Relaxed structures: Fm-3m YB12(111) on Pbcm PbO(100)

2 cells of YB12(111) on 2 of PbO(100), with [10-1] along [010]; the film is strained by +3.9% and +3.0% in the plane and −0.5% along its normal. The learned potential PET-MAD placed the film on the substrate, for up to three pairs of terminations. DFT then relaxed up to 6 Å on each side of the interface, with the rest of the substrate held and the rest of the film rigid, and the same atoms of each slab alone.

The interface (72 B, 32 O, 32 Pb and 6 Y atoms), relaxed in r2SCAN+rVV10:
142
Lattice="0 5.5022 0 -9.448 0 0 0 0 48" pbc="T T F"
Pb -5.893 2.788 6.781
Pb -1.169 2.788 6.781
Pb -8.255 5.42 6.779
Pb -3.531 5.42 6.779
O -8.254 3.232 7.344
O -3.53 3.232 7.344
O -5.893 4.978 7.343
O -1.169 4.978 7.343
O -8.256 0.485 8.934
O -3.532 0.485 8.934
O -5.891 2.225 8.937
O -1.167 2.225 8.937
Pb -5.891 0.038 9.498
Pb -1.167 0.038 9.498
Pb -8.252 2.67 9.502
Pb -3.528 2.67 9.502
Pb -5.905 2.809 12.71
Pb -1.181 2.809 12.71
Pb -8.267 5.444 12.71
Pb -3.543 5.444 12.71
O -8.267 3.254 13.28
O -3.543 3.254 13.28
O -5.905 4.999 13.28
O -1.181 4.999 13.28
O -8.267 0.503 14.872
O -3.543 0.503 14.872
O -5.905 2.248 14.872
O -1.181 2.248 14.872
Pb -5.905 0.058 15.442
Pb -1.181 0.058 15.442
Pb -8.267 2.693 15.442
Pb -3.543 2.693 15.442
Pb -5.905 2.809 18.625
Pb -1.181 2.809 18.625
Pb -8.267 5.444 18.625
Pb -3.543 5.444 18.625
O -8.267 3.254 19.195
O -3.543 3.254 19.195
O -5.905 4.999 19.195
O -1.181 4.999 19.195
O -8.267 0.503 20.787
O -3.543 0.503 20.787
O -5.905 2.248 20.787
O -1.181 2.248 20.787
Pb -5.905 0.058 21.357
Pb -1.181 0.058 21.357
Pb -8.267 2.693 21.357
Pb -3.543 2.693 21.357
Pb -5.756 2.631 24.553
Pb -1.025 2.626 24.557
Pb -8.123 5.264 24.567
Pb -3.408 5.268 24.577
O -8.119 3.073 25.087
O -3.396 3.08 25.104
O -5.759 4.799 25.146
O -1.034 4.796 25.141
O -8.117 0.305 26.727
O -3.402 0.3 26.744
O -5.752 2.058 26.709
O -1.018 2.055 26.719
Pb -8.082 2.497 27.271
Pb -3.358 2.493 27.265
Pb -5.766 5.379 27.329
Pb -1.036 5.368 27.311
B -8.416 0.215 30.015
B -5.236 2.268 30
B -0.507 2.848 30.027
B -3.693 4.914 30.023
B -8.423 1.929 30.101
B -2.041 2.172 30.107
B -6.768 2.947 30.111
B -3.702 3.2 30.063
B -0.038 4.46 30.145
B -2.543 0.577 30.248
B -4.776 0.663 30.16
B -7.27 4.547 30.256
B -7.279 0.241 31.539
B -5.766 1.19 31.528
B -1.042 3.961 31.523
B -2.553 4.898 31.548
B -7.346 2.04 31.57
B -2.626 3.098 31.553
Y -0.504 1.144 32.188
Y -5.223 3.984 32.183
B -3.13 0.296 32.932
B -4.715 1.202 32.912
B -3.16 2.139 32.907
B -7.884 3.001 32.913
B -9.438 3.943 32.91
B -7.856 4.843 32.928
B -8.378 0.296 34.371
B -5.247 0.264 34.362
B -2.069 0.269 34.368
B -8.384 2.09 34.367
B -5.248 2.116 34.37
B -2.064 2.119 34.364
B -6.793 3.02 34.368
B -3.654 3.047 34.371
B -0.523 3.015 34.362
B -3.66 4.841 34.367
B -6.788 4.87 34.364
B -0.524 4.867 34.37
B -4.184 0.275 35.826
B -2.602 1.197 35.828
B -4.185 2.114 35.83
B -8.908 3.026 35.826
B -7.326 3.948 35.828
B -8.909 4.865 35.83
Y -6.807 1.194 36.518
Y -2.083 3.945 36.518
B -9.431 0.277 37.195
B -1.56 1.199 37.192
B -9.429 2.113 37.191
B -4.707 3.028 37.195
B -6.284 3.95 37.192
B -4.705 4.864 37.191
B -5.229 0.293 38.648
B -2.096 0.265 38.641
B -8.361 2.119 38.642
B -5.228 2.085 38.645
B -6.82 3.017 38.641
B -0.505 3.044 38.648
B -0.504 4.836 38.645
B -3.637 4.87 38.642
B -8.368 0.259 38.654
B -2.103 2.112 38.653
B -3.644 3.01 38.654
B -6.826 4.863 38.653
B -1.008 0.307 40.104
B -8.931 1.202 40.11
B -1.012 2.083 40.113
B -5.732 3.058 40.104
B -4.207 3.953 40.11
B -5.736 4.834 40.113
Y -3.656 1.19 40.753
Y -8.38 3.942 40.753
B -6.325 1.999 41.246
B -1.601 4.75 41.246
B -6.334 0.392 41.254
B -7.722 1.201 41.252
B -1.61 3.143 41.254
B -2.998 3.952 41.252

The strained slab of Fm-3m YB12(111) alone (72 B and 6 Y atoms), relaxed in r2SCAN+rVV10:
78
Lattice="0 5.5022 0 -9.448 0 0 0 0 25.6" pbc="T T F"
B -8.206 0.144 7.168
B -4.996 2.252 7.161
B -0.272 2.77 7.16
B -3.483 4.878 7.169
B -4.504 0.662 7.291
B -8.197 1.855 7.276
B -1.822 2.137 7.298
B -6.546 2.885 7.297
B -3.472 3.167 7.278
B -9.23 4.362 7.294
B -2.329 0.549 7.479
B -7.05 4.474 7.479
B -7.072 0.207 8.697
B -5.546 1.146 8.671
B -7.138 1.989 8.745
B -2.413 3.031 8.745
B -0.823 3.875 8.671
B -2.349 4.813 8.696
Y -0.281 1.103 9.362
Y -5.005 3.918 9.362
B -2.929 0.235 10.091
B -4.506 1.139 10.07
B -2.95 2.075 10.085
B -7.675 2.944 10.084
B -9.23 3.884 10.07
B -7.652 4.785 10.091
B -8.172 0.236 11.536
B -5.041 0.205 11.528
B -1.863 0.21 11.533
B -8.178 2.031 11.533
B -5.042 2.057 11.535
B -1.858 2.059 11.53
B -6.587 2.961 11.533
B -3.448 2.987 11.536
B -0.317 2.956 11.528
B -6.582 4.81 11.53
B -3.454 4.782 11.533
B -0.318 4.808 11.535
B -3.978 0.215 12.991
B -2.396 1.138 12.993
B -3.979 2.054 12.995
B -8.702 2.966 12.991
B -7.12 3.889 12.993
B -8.703 4.805 12.995
Y -6.601 1.135 13.683
Y -1.877 3.886 13.683
B -9.225 0.218 14.36
B -1.354 1.139 14.357
B -9.223 2.054 14.356
B -4.501 2.969 14.36
B -6.078 3.891 14.357
B -4.499 4.805 14.356
B -8.162 0.2 15.819
B -5.023 0.234 15.812
B -1.89 0.206 15.806
B -5.022 2.026 15.81
B -8.155 2.06 15.807
B -1.897 2.053 15.818
B -6.614 2.957 15.806
B -3.438 2.951 15.819
B -0.299 2.985 15.812
B -6.62 4.804 15.818
B -3.431 4.811 15.807
B -0.298 4.777 15.81
B -0.802 0.248 17.269
B -8.725 1.142 17.275
B -0.806 2.023 17.278
B -5.526 2.999 17.269
B -4.001 3.893 17.275
B -5.53 4.775 17.278
Y -3.45 1.131 17.919
Y -8.174 3.882 17.919
B -6.128 0.332 18.419
B -7.516 1.141 18.417
B -6.119 1.94 18.411
B -1.404 3.083 18.419
B -2.792 3.892 18.417
B -1.395 4.691 18.411

The interface (72 B, 32 O, 32 Pb and 6 Y atoms), relaxed in r2SCAN+rVV10:
142
Lattice="0 5.5022 0 -9.448 0 0 0 0 48" pbc="T T F"
Pb -5.893 2.788 6.743
Pb -1.169 2.788 6.743
Pb -8.255 5.42 6.741
Pb -3.531 5.42 6.741
O -8.254 3.232 7.306
O -3.53 3.232 7.306
O -5.893 4.978 7.305
O -1.169 4.978 7.305
O -8.256 0.485 8.896
O -3.532 0.485 8.896
O -5.891 2.225 8.899
O -1.167 2.225 8.899
Pb -5.891 0.038 9.46
Pb -1.167 0.038 9.46
Pb -8.252 2.67 9.464
Pb -3.528 2.67 9.464
Pb -5.905 2.809 12.672
Pb -1.181 2.809 12.672
Pb -8.267 5.444 12.672
Pb -3.543 5.444 12.672
O -8.267 3.254 13.242
O -3.543 3.254 13.242
O -5.905 4.999 13.242
O -1.181 4.999 13.242
O -8.267 0.503 14.834
O -3.543 0.503 14.834
O -5.905 2.248 14.834
O -1.181 2.248 14.834
Pb -5.905 0.058 15.404
Pb -1.181 0.058 15.404
Pb -8.267 2.693 15.404
Pb -3.543 2.693 15.404
Pb -5.905 2.809 18.587
Pb -1.181 2.809 18.587
Pb -8.267 5.444 18.587
Pb -3.543 5.444 18.587
O -8.267 3.254 19.157
O -3.543 3.254 19.157
O -5.905 4.999 19.157
O -1.181 4.999 19.157
O -8.267 0.503 20.749
O -3.543 0.503 20.749
O -5.905 2.248 20.749
O -1.181 2.248 20.749
Pb -5.905 0.058 21.319
Pb -1.181 0.058 21.319
Pb -8.267 2.693 21.319
Pb -3.543 2.693 21.319
Pb -5.897 2.619 24.434
Pb -1.171 2.643 24.526
Pb -8.291 5.297 24.537
Pb -3.54 5.271 24.462
O -5.891 4.808 24.916
O -8.252 3.104 25.042
O -3.559 3.088 25.053
O -1.176 4.812 25.087
O -3.551 0.353 26.628
O -5.87 2.002 26.597
O -1.182 2.12 26.676
O -8.281 0.324 26.758
Pb -8.195 2.545 27.206
Pb -3.579 2.504 27.192
Pb -5.889 5.292 27.15
Pb -1.219 5.42 27.25
B -4.233 0.698 30.01
B -5.63 1.514 30.006
B -0.936 2.63 29.995
B -8.962 3.417 29.981
B -0.914 4.256 29.957
B -5.644 5.395 29.964
Y -3.583 3.425 30.444
Y -8.32 0.683 30.461
B -3.033 0.682 31.141
B -1.506 1.574 31.133
B -6.218 2.566 31.138
B -7.77 3.429 31.133
B -6.237 4.341 31.12
B -1.492 5.292 31.132
B -6.752 1.59 32.576
B -3.597 1.616 32.596
B -0.422 1.598 32.591
B -8.324 2.502 32.588
B -5.145 2.518 32.602
B -2.028 2.534 32.582
B -2.026 4.337 32.581
B -8.324 4.366 32.584
B -5.147 4.351 32.578
B -6.751 5.292 32.576
B -3.6 5.253 32.584
B -0.42 5.267 32.595
B -7.259 2.516 34.048
B -7.259 4.366 34.046
B -2.537 5.263 34.049
B -0.95 0.686 34.053
B -2.534 1.609 34.055
B -5.673 3.443 34.051
Y -5.152 0.686 34.724
Y -0.428 3.438 34.724
B -9.357 0.688 35.414
B -7.774 1.608 35.415
B -3.054 2.517 35.416
B -4.633 3.44 35.414
B -3.05 4.359 35.415
B -7.778 5.268 35.416
B -6.707 1.611 36.873
B -3.58 1.583 36.876
B -0.443 1.609 36.878
B -8.298 2.539 36.88
B -5.167 2.508 36.871
B -1.988 2.512 36.876
B -8.304 4.334 36.876
B -5.167 4.36 36.878
B -1.983 4.362 36.873
B -6.712 5.264 36.876
B -3.574 5.29 36.88
B -0.443 5.259 36.871
B -7.268 0.688 38.31
B -8.833 1.603 38.348
B -4.115 2.531 38.341
B -2.544 3.439 38.31
B -4.109 4.354 38.348
B -8.839 5.282 38.341
Y -1.964 0.688 38.95
Y -6.688 3.439 38.95
B -6.198 0.687 39.643
B -1.474 3.438 39.643
B -4.686 1.618 39.727
B -9.402 2.516 39.737
B -9.41 4.37 39.727
B -4.678 5.267 39.737
B -6.344 1.731 41.022
B -1.609 2.394 41.014
B -1.62 4.482 41.022
B -6.332 5.145 41.014
B -3.319 1.562 41.088
B -8.021 2.549 41.097
B -8.043 4.314 41.088
B -3.297 5.3 41.097
B -0.089 1.567 41.302
B -4.809 2.548 41.304
B -4.813 4.318 41.302
B -0.085 5.299 41.304

The strained slab of Fm-3m YB12(111) alone (72 B and 6 Y atoms), relaxed in r2SCAN+rVV10:
78
Lattice="0 5.5022 0 -9.448 0 0 0 0 25.6" pbc="T T F"
B -4.229 0.697 7.142
B -5.627 1.502 7.14
B -0.903 2.642 7.138
B -8.953 3.448 7.142
B -0.903 4.253 7.14
B -5.627 5.394 7.138
Y -8.31 0.697 7.603
Y -3.586 3.448 7.603
B -3.033 0.697 8.288
B -1.492 1.587 8.28
B -6.216 2.558 8.28
B -7.757 3.449 8.288
B -6.216 4.338 8.28
B -1.493 5.309 8.28
B -6.749 1.598 9.726
B -3.596 1.629 9.741
B -0.418 1.612 9.742
B -8.319 2.515 9.74
B -5.142 2.531 9.744
B -2.026 2.544 9.726
B -2.025 4.349 9.726
B -8.319 4.38 9.741
B -5.141 4.363 9.742
B -6.75 5.296 9.727
B -3.594 5.266 9.74
B -0.418 5.283 9.744
B -0.946 0.698 11.204
B -2.532 1.621 11.201
B -7.254 2.522 11.2
B -5.67 3.45 11.204
B -7.256 4.372 11.202
B -2.53 5.273 11.2
Y -5.148 0.696 11.878
Y -0.424 3.447 11.878
B -9.353 0.698 12.568
B -7.771 1.617 12.569
B -3.05 2.526 12.57
B -4.629 3.449 12.568
B -3.046 4.368 12.569
B -7.774 5.277 12.57
B -6.704 1.62 14.027
B -3.576 1.592 14.03
B -0.44 1.618 14.032
B -8.294 2.548 14.034
B -5.163 2.517 14.025
B -1.985 2.522 14.03
B -8.3 4.343 14.03
B -5.163 4.369 14.032
B -1.98 4.371 14.027
B -6.709 5.273 14.03
B -3.57 5.299 14.034
B -0.439 5.268 14.025
B -7.264 0.697 15.464
B -8.829 1.612 15.501
B -4.111 2.54 15.495
B -2.54 3.448 15.464
B -4.106 4.363 15.501
B -8.835 5.291 15.495
Y -1.96 0.697 16.104
Y -6.684 3.448 16.104
B -6.195 0.696 16.797
B -1.471 3.447 16.797
B -4.682 1.628 16.88
B -9.398 2.525 16.891
B -9.406 4.379 16.88
B -4.674 5.276 16.891
B -3.316 1.572 18.242
B -6.34 1.74 18.175
B -1.605 2.403 18.168
B -8.04 4.323 18.242
B -1.616 4.491 18.175
B -6.329 5.154 18.168
B -8.018 2.558 18.251
B -3.294 5.309 18.251
B -0.086 1.576 18.455
B -4.806 2.558 18.458
B -4.81 4.327 18.455
B -0.082 5.309 18.458
